Relaxed structures from a DFT study of Al on Si's site in a stack of amorphous SiO2 between W(110) electrodes with 1.8 more O per nm²

They can include metastable forms and reference structures, such as a clean host or a free molecule. Learned potentials proposed many of the starting structures, and made any amorphous part.

A periodic cell (AlO88Si41W80), relaxed in r2SCAN:
210
Lattice="10.3903 0 0 -0.9665 10.9352 0 -0.2517 0.1854 28.5245" pbc="T T T"
W 4.751 1.231 0.035
W 9.839 2.645 0.042
W 7.155 3.408 0.013
W 1.374 10.192 0
W 9.18 10.768 0.034
W 1.887 4.682 0.056
W 6.989 6.119 0.062
W 1.549 7.508 0.065
W 9.432 8.031 0.077
W 4.095 9.55 0.057
W 3.542 0.315 2.198
W 0.912 0.953 2.214
W 8.633 1.656 2.171
W 5.983 2.372 2.216
W 3.335 3.029 2.214
W 0.662 3.679 2.206
W 8.412 4.38 2.199
W 5.726 5.079 2.203
W 3.09 5.772 2.208
W 0.436 6.411 2.222
W 8.167 7.094 2.185
W 5.494 7.82 2.212
W 2.846 8.516 2.215
W 0.194 9.165 2.237
W 7.909 9.845 2.184
W 5.259 10.567 2.249
W 2.124 1.992 4.449
W 7.188 3.363 4.44
W 9.608 5.42 4.423
W 6.948 6.093 4.448
W 4.282 6.795 4.44
W 9.373 8.158 4.447
W 6.714 8.831 4.435
W 9.126 10.888 4.449
W 7.426 0.64 4.461
W 4.772 1.32 4.469
W 9.846 2.674 4.464
W 4.518 4.056 4.462
W 1.874 4.729 4.451
W 1.643 7.464 4.457
W 4.037 9.539 4.467
W 1.391 10.205 4.464
W 3.579 0.278 6.734
W 0.906 0.964 6.721
W 8.646 1.669 6.717
W 3.33 3.024 6.707
W 0.662 3.704 6.653
W 8.392 4.385 6.693
W 5.737 5.076 6.673
W 3.055 5.762 6.726
W 0.423 6.424 6.69
W 8.166 7.141 6.652
W 5.477 7.819 6.657
W 2.838 8.491 6.689
W 0.215 9.135 6.706
W 7.944 9.893 6.669
W 5.26 10.559 6.731
W 5.979 2.344 6.75
W 4.244 6.873 8.744
W 2.021 2.003 8.834
W 7.193 3.404 8.838
W 9.645 5.384 8.786
W 6.963 6.152 8.838
W 6.739 8.816 8.787
W 9.798 2.705 8.928
W 1.857 4.733 8.876
W 9.378 8.149 8.893
W 1.477 10.11 8.878
W 9.154 10.785 8.883
W 4.762 1.336 9.036
W 4.476 4.009 9.02
W 4.119 9.482 8.978
W 7.416 0.628 9.063
W 1.627 7.471 9.236
O 3.016 0.698 10.036
O 0.435 1.471 10.339
O 6.215 4.633 10.274
O 8.227 2.466 10.452
O 3.204 4.794 10.584
O 4.532 2.687 10.716
Si 7.588 7.791 10.929
Si 6.096 9.909 10.938
O 1.407 7.36 11.149
O 9.233 7.566 11.239
O 4.457 9.622 11.342
Si 6.908 5.556 11.51
Si 3.46 3.539 11.628
Si 0.763 1.899 11.924
O 2.082 2.793 11.927
Si 8.375 3 12.031
O 6.957 8.909 12
O 8.072 4.589 12.093
Si 0.183 7.589 12.199
O 9.91 2.772 12.438
O 5.757 5.9 12.571
O 2.36 10.445 12.719
O 0.165 9.066 12.796
Si 3.891 10.004 12.849
O 0.959 0.652 12.879
O 7.378 2.241 12.999
O 4.026 4.021 13.041
O 5.707 0.351 13.266
Si 0.901 10.357 13.387
O 0.166 6.558 13.463
Si 4.907 5.183 13.751
O 4.14 8.792 13.859
Si 6.788 1.195 14.093
O 4.005 6.256 14.489
O 7.947 0.235 14.637
O 5.899 4.534 14.797
O 2.004 7.737 14.888
Si 0.598 6.964 15.012
Si 3.605 7.741 14.965
O 0.998 10.305 14.983
O 6.042 1.988 15.272
O -0.414 8.08 15.584
Si 6.035 3.446 15.976
O 0.715 5.746 16.042
O 9.075 10.458 16.015
Si -0.002 9.583 16.062
Si 7.565 10.953 16.154
O 4.139 8.123 16.416
O 7.485 3.804 16.577
O 8.607 1.474 16.82
O -0.23 3.528 16.851
O 4.823 3.539 17.021
O 6.687 10.004 17.044
Si 8.699 2.983 17.26
Si 0.785 4.702 17.284
O 2.307 4.197 17.435
O 0.707 9.542 17.49
O 5.252 0.405 17.936
Si 4.137 7.876 18.037
Si 3.607 3.499 18.105
O 4.753 6.38 18.219
Al 5.688 10.386 18.4
O 3.238 1.998 18.534
O 2.564 7.969 18.521
O 0.264 5.303 18.707
O 8.48 3.106 18.833
Si 1.506 9.167 18.84
O 5.025 8.861 18.893
Si 4.184 0.776 19.056
O 2.224 10.478 19.425
O 4.113 4.259 19.456
Si 5.135 5.517 19.528
O 6.667 4.986 19.552
O 7.366 0.34 19.735
Si 7.754 3.877 20.037
O 0.419 8.701 19.955
Si 0.11 5.04 20.304
O 4.961 1.211 20.432
Si 6.547 1.205 20.792
O 1.24 3.949 20.762
O 8.999 4.622 20.763
O 4.859 6.418 20.843
O 7.036 2.766 20.95
O 0.406 6.375 21.137
Si 0.249 7.95 21.368
O 4.062 8.734 21.977
Si 5.053 7.444 22.057
O 9.209 8.301 22.051
Si 1.9 3.648 22.205
O 6.614 7.824 22.223
O 6.757 0.589 22.301
O 2.836 2.327 22.301
O 1.437 8.325 22.395
O 2.393 10.73 22.57
O 2.816 4.881 22.696
Si 2.735 9.179 22.79
O 9.235 1.442 22.872
Si 7.91 8.4 22.991
O 0.658 3.413 23.24
Si 7.993 0.469 23.299
Si 2.817 1.088 23.343
O 4.597 6.684 23.415
O 7.598 9.91 23.441
O 1.255 0.93 23.831
Si 0.052 2.023 23.791
Si 3.764 5.402 23.874
O 4.856 4.308 24.377
O 8.205 7.591 24.389
O 2.984 8.918 24.382
O 3.737 1.271 24.684
O 7.527 0.968 24.799
O 7.348 3.597 24.957
O 2.838 5.791 25.137
O 9.725 2.353 25.23
Si 6.055 4.437 25.435
Si 8.13 2.29 25.486
O 6.524 5.985 25.643
Si 7.885 6.866 25.771
Si 2.554 8.865 25.906
Si 3.378 1.033 26.27
O 1.541 7.623 26.308
O 1.821 10.292 26.317
O 1.922 1.85 26.435
O 9.101 5.957 26.353
Si 2.132 6.001 26.567
O 5.561 3.869 26.88
O 3.869 8.559 26.853
O 7.947 2.318 27.144
O 7.565 7.888 27.069
O 7.316 10.592 27.361
W 9.415 5.526 28.231
W 1.811 2.18 28.296
W 7.104 0.827 28.502
W 4.273 4.344 28.498
W 4.094 6.99 28.516
W 6.471 9.09 28.492

A periodic cell (AlO88Si41W80), relaxed in r2SCAN:
210
Lattice="10.3903 0 0 -0.9665 10.9352 0 -0.2517 0.1854 28.5245" pbc="T T T"
W 4.752 1.232 0.035
W 9.84 2.646 0.042
W 7.156 3.409 0.013
W 1.375 10.193 -0.001
W 9.182 10.769 0.034
W 1.888 4.683 0.057
W 6.989 6.12 0.061
W 1.55 7.509 0.065
W 9.433 8.032 0.076
W 4.096 9.551 0.056
W 3.544 0.316 2.198
W 0.914 0.954 2.214
W 8.634 1.658 2.171
W 5.985 2.373 2.216
W 3.336 3.03 2.214
W 0.663 3.68 2.206
W 8.413 4.382 2.199
W 5.728 5.081 2.203
W 3.091 5.773 2.208
W 0.437 6.413 2.222
W 8.169 7.095 2.184
W 5.495 7.821 2.211
W 2.848 8.518 2.215
W 0.195 9.166 2.237
W 7.91 9.846 2.184
W 5.26 10.568 2.249
W 2.126 1.994 4.449
W 7.19 3.365 4.44
W 9.61 5.421 4.423
W 6.949 6.094 4.448
W 4.284 6.796 4.439
W 9.375 8.159 4.447
W 6.716 8.833 4.435
W 9.127 10.889 4.449
W 7.428 0.641 4.461
W 4.774 1.321 4.468
W 9.848 2.675 4.464
W 4.519 4.058 4.462
W 1.876 4.731 4.451
W 1.644 7.465 4.457
W 4.038 9.54 4.466
W 1.392 10.207 4.464
W 3.581 0.279 6.733
W 0.908 0.966 6.721
W 8.648 1.67 6.717
W 3.332 3.025 6.707
W 0.664 3.705 6.653
W 8.395 4.387 6.693
W 5.739 5.078 6.672
W 3.057 5.764 6.726
W 0.426 6.426 6.69
W 8.168 7.143 6.651
W 5.48 7.821 6.656
W 2.84 8.492 6.689
W 0.217 9.137 6.706
W 7.946 9.894 6.67
W 5.262 10.56 6.731
W 5.981 2.345 6.75
W 4.247 6.875 8.744
W 2.023 2.004 8.832
W 7.196 3.407 8.839
W 9.648 5.385 8.786
W 6.963 6.151 8.835
W 6.74 8.816 8.787
W 9.8 2.707 8.927
W 1.861 4.734 8.878
W 9.38 8.15 8.895
W 1.48 10.111 8.878
W 9.156 10.786 8.884
W 4.765 1.336 9.034
W 4.48 4.013 9.022
W 4.121 9.485 8.978
W 7.42 0.629 9.061
W 1.63 7.471 9.235
O 3.017 0.699 10.034
O 0.435 1.472 10.339
O 6.22 4.637 10.277
O 8.23 2.469 10.452
O 3.205 4.786 10.59
O 4.537 2.682 10.71
Si 7.591 7.789 10.932
Si 6.097 9.91 10.938
O 1.41 7.356 11.147
O 9.236 7.565 11.241
O 4.457 9.628 11.344
Si 6.914 5.56 11.514
Si 3.466 3.528 11.629
Si 0.763 1.897 11.924
O 2.089 2.781 11.931
Si 8.38 3.006 12.029
O 6.958 8.909 11.999
O 8.085 4.597 12.088
Si 0.189 7.586 12.2
O 9.914 2.776 12.437
O 5.763 5.893 12.577
O 2.355 10.461 12.717
O 0.173 9.063 12.795
Si 3.886 10.018 12.847
O 0.946 0.647 12.877
O 7.377 2.257 12.998
O 4.044 3.999 13.04
O 5.7 0.368 13.259
Si 0.897 10.36 13.387
O 0.178 6.56 13.468
Si 4.895 5.184 13.748
O 4.128 8.809 13.863
Si 6.779 1.211 14.089
O 3.958 6.263 14.433
O 7.935 0.247 14.633
O 5.867 4.57 14.834
O 1.996 7.757 14.917
Si 0.596 6.97 15.02
Si 3.598 7.742 14.956
O 0.991 10.31 14.983
O 6.032 2.01 15.263
O -0.426 8.083 15.581
Si 6.026 3.458 15.987
O 9.064 10.462 16.003
O 0.715 5.753 16.052
Si -0.013 9.587 16.058
Si 7.557 10.959 16.147
O 4.165 8.091 16.402
O 7.482 3.811 16.575
O 8.603 1.479 16.813
O -0.235 3.534 16.853
O 4.824 3.53 17.046
O 6.678 10.009 17.036
Si 8.694 2.987 17.258
Si 0.783 4.705 17.29
O 2.303 4.193 17.443
O 0.689 9.548 17.49
O 5.243 0.401 17.934
Si 4.138 7.865 18.025
Si 3.6 3.495 18.12
O 4.747 6.368 18.224
Al 5.68 10.383 18.394
O 3.229 1.993 18.546
O 2.56 7.969 18.491
O 0.261 5.303 18.714
O 8.472 3.104 18.831
Si 1.501 9.161 18.83
O 5.021 8.854 18.881
Si 4.178 0.768 19.059
O 2.22 10.468 19.423
O 4.103 4.255 19.471
Si 5.128 5.511 19.537
O 6.66 4.979 19.563
O 7.362 0.331 19.731
O 0.421 8.683 19.947
Si 7.748 3.869 20.04
Si 0.105 5.036 20.311
O 4.959 1.198 20.434
Si 6.545 1.194 20.791
O 1.24 3.949 20.767
O 8.995 4.611 20.767
O 4.854 6.42 20.846
O 7.033 2.755 20.951
O 0.394 6.369 21.15
Si 0.248 7.947 21.366
O 4.066 8.736 21.979
Si 5.054 7.445 22.059
O 9.211 8.31 22.05
Si 1.899 3.648 22.209
O 6.616 7.824 22.22
O 6.759 0.576 22.299
O 2.838 2.33 22.304
O 1.44 8.325 22.388
O 2.394 10.731 22.571
O 2.811 4.884 22.703
Si 2.736 9.18 22.789
O 9.236 1.435 22.873
Si 7.911 8.399 22.992
O 0.656 3.41 23.243
Si 7.992 0.464 23.301
Si 2.818 1.088 23.344
O 4.6 6.686 23.417
O 7.595 9.905 23.452
O 1.257 0.929 23.832
Si 0.052 2.018 23.791
Si 3.766 5.403 23.877
O 4.858 4.308 24.375
O 8.207 7.583 24.385
O 2.982 8.916 24.381
O 3.739 1.271 24.684
O 7.522 0.969 24.798
O 7.349 3.598 24.958
O 2.847 5.793 25.143
O 9.724 2.348 25.23
Si 6.055 4.436 25.436
Si 8.129 2.289 25.486
O 6.523 5.985 25.647
Si 7.886 6.865 25.771
Si 2.554 8.866 25.905
Si 3.379 1.034 26.269
O 1.54 7.626 26.307
O 1.822 10.294 26.316
O 1.924 1.852 26.434
O 9.102 5.956 26.353
Si 2.129 6.003 26.567
O 5.561 3.867 26.88
O 3.869 8.56 26.853
O 7.947 2.318 27.144
O 7.568 7.889 27.067
O 7.318 10.594 27.36
W 9.415 5.527 28.231
W 1.812 2.181 28.295
W 7.106 0.828 28.502
W 4.274 4.345 28.498
W 4.096 6.991 28.516
W 6.472 9.09 28.491

A periodic cell (O88Si42W80), relaxed in r2SCAN:
210
Lattice="10.3903 0 0 -0.9665 10.9352 0 -0.2517 0.1854 28.5245" pbc="T T T"
W 4.744 1.233 0.037
W 9.826 2.641 0.049
W 7.144 3.407 0.006
W 1.369 10.191 -0.001
W 9.169 10.767 0.031
W 1.877 4.677 0.069
W 6.994 6.117 0.08
W 1.545 7.507 0.062
W 9.426 8.029 0.08
W 4.08 9.546 0.067
W 3.531 0.313 2.2
W 0.901 0.951 2.211
W 8.62 1.655 2.172
W 5.973 2.372 2.214
W 3.325 3.025 2.212
W 0.651 3.676 2.208
W 8.401 4.377 2.204
W 5.713 5.077 2.2
W 3.08 5.768 2.206
W 0.426 6.41 2.223
W 8.158 7.094 2.19
W 5.485 7.82 2.216
W 2.837 8.513 2.216
W 0.184 9.163 2.233
W 7.9 9.845 2.183
W 5.249 10.565 2.247
W 2.112 1.993 4.447
W 7.176 3.364 4.44
W 9.597 5.418 4.423
W 6.937 6.091 4.449
W 4.271 6.793 4.438
W 9.362 8.157 4.447
W 6.703 8.831 4.434
W 9.114 10.888 4.446
W 7.414 0.641 4.46
W 4.761 1.319 4.467
W 9.835 2.672 4.465
W 4.507 4.056 4.461
W 1.864 4.727 4.45
W 1.631 7.462 4.454
W 4.026 9.538 4.465
W 1.38 10.205 4.46
W 3.564 0.28 6.727
W 0.892 0.964 6.716
W 8.631 1.671 6.714
W 3.319 3.025 6.709
W 0.65 3.704 6.653
W 8.38 4.384 6.691
W 5.725 5.076 6.672
W 3.044 5.76 6.723
W 0.413 6.423 6.688
W 8.153 7.141 6.652
W 5.466 7.818 6.651
W 2.825 8.491 6.684
W 0.2 9.136 6.699
W 7.93 9.893 6.668
W 5.248 10.558 6.728
W 5.964 2.346 6.752
W 4.24 6.869 8.738
W 2.006 1.998 8.824
W 7.179 3.407 8.844
W 9.631 5.386 8.784
W 6.945 6.142 8.833
W 6.717 8.806 8.793
W 9.785 2.706 8.921
W 1.85 4.733 8.88
W 9.365 8.15 8.882
W 4.1 9.487 8.95
W 1.46 10.115 8.869
W 9.136 10.788 8.872
W 4.749 1.329 9.034
W 4.465 4.019 9.033
W 7.397 0.624 9.053
W 1.619 7.475 9.198
O 2.998 0.692 10.043
O 0.42 1.485 10.342
O 6.21 4.636 10.31
O 8.224 2.49 10.469
O 3.17 4.766 10.617
O 4.526 2.669 10.725
Si 7.573 7.796 10.934
Si 6.064 9.901 10.927
O 1.422 7.375 11.133
O 9.218 7.555 11.273
O 4.417 9.666 11.381
Si 6.912 5.576 11.522
Si 3.446 3.503 11.631
Si 0.743 1.893 11.916
O 2.088 2.743 11.993
Si 8.386 3.038 12.024
O 6.929 8.914 12.009
O 8.094 4.625 12.113
Si 0.199 7.565 12.169
O 9.908 2.779 12.463
O 5.78 5.877 12.63
O 0.882 0.612 12.844
O 0.163 9.014 12.844
Si 3.87 10.051 12.873
O 2.322 10.456 12.891
O 7.378 2.305 13.023
O 4.033 3.98 13.051
O 5.658 0.419 13.299
O 0.267 6.519 13.44
Si 0.81 10.348 13.421
Si 4.858 5.176 13.746
O 4.2 8.85 13.891
Si 6.789 1.233 14.066
O 3.906 6.274 14.408
O 7.954 0.238 14.593
O 5.758 4.579 14.913
Si 3.606 7.767 14.913
O 2.005 7.875 14.9
Si 0.67 6.959 14.966
O 0.703 10.362 15.032
O 6.103 1.988 15.322
O -0.431 7.96 15.581
Si 6.083 3.457 15.998
O 0.913 5.778 16.027
Si -0.138 9.469 16.096
Si 7.529 11.021 16.111
O 8.793 10.079 16.26
O 4.178 8.075 16.386
O 7.592 3.827 16.452
O 8.904 1.53 16.642
O -0.131 3.627 16.882
O 6.373 10.397 17.026
Si 8.801 3.024 17.161
O 4.985 3.46 17.185
Si 0.922 4.77 17.287
O 2.439 4.237 17.437
O 0.671 9.463 17.486
O 5.092 0.34 18.019
Si 4.164 7.879 17.989
Si 3.691 3.53 18.169
O 4.835 6.44 18.275
Si 5.499 10.475 18.351
O 2.64 8.043 18.547
O 3.221 2.053 18.625
O 8.417 3.015 18.713
O 0.409 5.369 18.716
O 5.101 8.96 18.749
Si 1.457 9.131 18.847
Si 4.038 0.782 19.177
O 4.165 4.31 19.515
O 6.725 4.984 19.548
O 2.073 10.493 19.469
O 7.205 0.297 19.587
Si 5.205 5.552 19.581
Si 7.792 3.825 19.95
O 0.408 8.576 19.938
Si 0.188 5.008 20.292
O 4.922 1.157 20.49
O 9.075 4.507 20.648
O 1.318 3.92 20.733
Si 6.516 1.178 20.783
O 7.048 2.708 20.849
O 4.956 6.475 20.869
O 0.386 6.306 21.205
Si 0.263 7.891 21.396
O 4.097 8.76 21.985
Si 5.085 7.471 22.128
O 9.235 8.288 22.06
O 6.86 0.502 22.207
Si 1.949 3.637 22.201
O 2.87 2.307 22.296
O 6.641 7.856 22.3
O 1.489 8.292 22.355
O 2.387 10.717 22.564
O 2.863 4.878 22.659
O 9.266 1.466 22.818
Si 2.752 9.174 22.81
Si 7.965 8.405 23.048
O 0.688 3.421 23.21
Si 8.059 0.473 23.282
Si 2.828 1.077 23.361
O 4.572 6.701 23.441
O 7.689 9.933 23.454
O 1.258 0.934 23.81
Si 0.07 2.039 23.775
Si 3.762 5.391 23.889
O 4.875 4.307 24.343
O 8.281 7.607 24.423
O 2.987 8.912 24.386
O 7.53 0.991 24.736
O 3.748 1.262 24.685
O 7.353 3.599 24.917
O 2.802 5.735 25.123
O 9.722 2.358 25.192
Si 6.071 4.449 25.414
Si 8.129 2.302 25.473
O 6.543 5.998 25.549
Si 7.903 6.854 25.79
Si 2.566 8.871 25.926
Si 3.378 1.035 26.288
O 1.575 7.611 26.301
O 1.815 10.296 26.291
O 1.925 1.857 26.42
O 9.106 5.931 26.353
Si 2.203 5.999 26.608
O 3.904 8.587 26.834
O 5.572 3.892 26.851
O 7.94 2.316 27.115
O 7.552 7.875 27.064
O 7.3 10.589 27.352
W 9.407 5.52 28.247
W 1.796 2.178 28.295
W 7.098 0.83 28.503
W 4.269 4.347 28.482
W 4.09 6.995 28.508
W 6.464 9.086 28.495

A periodic cell (AlO88Si41W80), relaxed in HSE06:
210
Lattice="10.3903 0 0 -0.9665 10.9352 0 -0.2517 0.1854 28.5245" pbc="T T T"
W 7.162 3.407 0.031
W 4.537 4.154 0
W 4.351 6.803 0.02
W 1.375 10.181 0.018
W 4.747 1.219 0.063
W 9.833 2.637 0.057
W 1.896 4.679 0.078
W 7.002 6.115 0.078
W 1.545 7.498 0.081
W 9.434 8.018 0.101
W 4.086 9.539 0.073
W 9.178 10.763 0.053
W 3.538 0.309 2.207
W 0.908 0.943 2.223
W 8.637 1.651 2.175
W 5.982 2.363 2.226
W 3.337 3.024 2.229
W 0.661 3.674 2.207
W 8.411 4.369 2.212
W 5.73 5.073 2.215
W 3.093 5.769 2.218
W 0.44 6.405 2.239
W 8.171 7.081 2.193
W 5.494 7.813 2.22
W 2.846 8.513 2.225
W 0.193 9.156 2.247
W 7.906 9.835 2.191
W 5.257 10.561 2.255
W 2.126 1.989 4.448
W 7.192 3.356 4.44
W 9.611 5.414 4.424
W 4.283 6.791 4.438
W 6.717 8.825 4.437
W 9.128 10.883 4.449
W 7.425 0.633 4.461
W 4.774 1.313 4.469
W 9.847 2.667 4.47
W 4.517 4.053 4.465
W 1.876 4.722 4.454
W 6.948 6.087 4.454
W 1.646 7.457 4.461
W 9.373 8.154 4.453
W 4.036 9.534 4.468
W 1.392 10.201 4.465
W 0.666 3.698 6.647
W 8.164 7.137 6.648
W 3.583 0.271 6.726
W 0.91 0.959 6.718
W 8.651 1.662 6.709
W 5.984 2.341 6.744
W 3.33 3.016 6.697
W 8.391 4.38 6.691
W 5.736 5.073 6.666
W 3.054 5.76 6.726
W 0.42 6.417 6.682
W 5.477 7.812 6.655
W 2.839 8.485 6.679
W 0.217 9.128 6.701
W 7.946 9.892 6.667
W 5.262 10.554 6.725
W 4.241 6.874 8.731
W 2.026 1.994 8.82
W 7.198 3.398 8.819
W 9.646 5.379 8.773
W 6.971 6.155 8.832
W 6.735 8.818 8.772
W 9.801 2.696 8.909
W 1.863 4.734 8.856
W 9.374 8.145 8.874
W 1.478 10.113 8.855
W 9.152 10.781 8.876
W 4.751 1.339 9.02
W 4.475 3.998 9.004
W 4.122 9.479 8.963
W 7.424 0.629 9.057
W 1.62 7.471 9.244
O 3.02 0.696 10.012
O 6.209 4.624 10.231
O 0.45 1.473 10.311
O 8.232 2.441 10.419
O 3.212 4.791 10.555
O 4.534 2.687 10.687
Si 7.588 7.806 10.906
Si 6.08 9.912 10.918
O 1.389 7.371 11.134
O 9.221 7.585 11.248
O 4.444 9.633 11.33
Si 6.921 5.538 11.462
Si 3.467 3.542 11.602
Si 0.778 1.902 11.899
O 2.099 2.788 11.917
Si 8.388 2.982 11.997
O 8.07 4.564 12.05
O 6.937 8.905 11.974
Si 0.174 7.605 12.196
O 9.927 2.783 12.394
O 5.789 5.895 12.536
O 2.359 10.476 12.724
O 0.181 9.078 12.792
Si 3.886 10.028 12.836
O 0.955 0.66 12.861
O 7.423 2.216 12.983
O 4.04 4.038 13.005
O 5.709 0.374 13.232
Si 0.9 10.374 13.386
O 0.173 6.577 13.46
Si 4.917 5.203 13.711
O 4.129 8.832 13.862
Si 6.788 1.199 14.077
O 4.013 6.292 14.418
O 7.908 0.217 14.649
O 5.886 4.568 14.783
O 2.013 7.738 14.897
Si 3.613 7.755 14.948
Si 0.605 6.972 15.01
O 0.991 10.317 14.981
O 6.037 2.019 15.231
O -0.404 8.086 15.585
Si 6.04 3.469 15.946
O 0.716 5.753 16.037
O 9.061 10.454 15.977
Si -0.012 9.594 16.057
Si 7.562 10.961 16.152
O 4.158 8.108 16.4
O 7.499 3.818 16.524
O 8.625 1.493 16.783
O -0.225 3.541 16.85
O 4.843 3.557 17.006
O 6.711 10.025 17.077
Si 8.698 2.999 17.232
Si 0.799 4.707 17.274
O 2.321 4.2 17.404
O 0.667 9.568 17.5
O 5.27 0.423 17.941
Si 4.131 7.896 18.024
Si 3.623 3.517 18.082
O 4.741 6.404 18.233
Al 5.695 10.4 18.416
O 3.258 2.018 18.514
O 2.555 8.011 18.487
O 0.301 5.294 18.708
O 8.439 3.12 18.796
Si 1.495 9.196 18.834
O 5.016 8.878 18.881
Si 4.192 0.795 19.049
O 4.117 4.276 19.434
O 2.217 10.509 19.401
Si 5.13 5.537 19.533
O 6.663 5.01 19.558
O 7.364 0.339 19.761
Si 7.745 3.889 20.017
O 0.432 8.725 19.97
Si 0.117 5.043 20.302
O 4.96 1.222 20.43
O 9.004 4.615 20.732
Si 6.542 1.221 20.798
O 1.237 3.96 20.795
O 7.033 2.781 20.933
O 4.854 6.422 20.856
O 0.382 6.389 21.123
Si 0.239 7.961 21.372
O 4.051 8.717 22.022
Si 5.044 7.43 22.084
O 9.199 8.308 22.059
Si 1.887 3.634 22.233
O 6.748 0.623 22.314
O 2.812 2.307 22.325
O 6.606 7.804 22.257
O 1.423 8.315 22.41
O 2.378 10.711 22.609
O 2.811 4.852 22.737
Si 2.718 9.161 22.826
O 9.231 1.434 22.891
Si 7.902 8.402 23.004
Si 7.981 0.474 23.308
O 0.645 3.4 23.262
Si 2.801 1.073 23.372
O 4.588 6.66 23.431
O 7.57 9.911 23.434
Si 0.042 2.012 23.813
O 1.242 0.921 23.86
Si 3.758 5.385 23.907
O 4.856 4.305 24.416
O 8.21 7.619 24.415
O 2.955 8.895 24.417
O 3.723 1.26 24.708
O 7.522 0.963 24.812
O 7.343 3.588 24.984
O 9.714 2.343 25.249
O 2.832 5.783 25.165
Si 8.122 2.281 25.506
Si 6.062 4.441 25.461
O 6.542 5.986 25.643
Si 7.889 6.876 25.787
Si 2.543 8.849 25.946
Si 3.389 1.019 26.296
O 1.53 7.609 26.341
O 1.823 10.284 26.349
O 9.113 5.967 26.357
O 1.926 1.837 26.46
Si 2.095 5.978 26.578
O 5.571 3.893 26.909
O 3.863 8.534 26.882
O 7.562 7.875 27.102
O 7.944 2.307 27.169
O 7.314 10.585 27.389
W 9.419 5.529 28.21
W 1.818 2.171 28.293
W 7.102 0.818 28.514
W 6.476 9.088 28.508
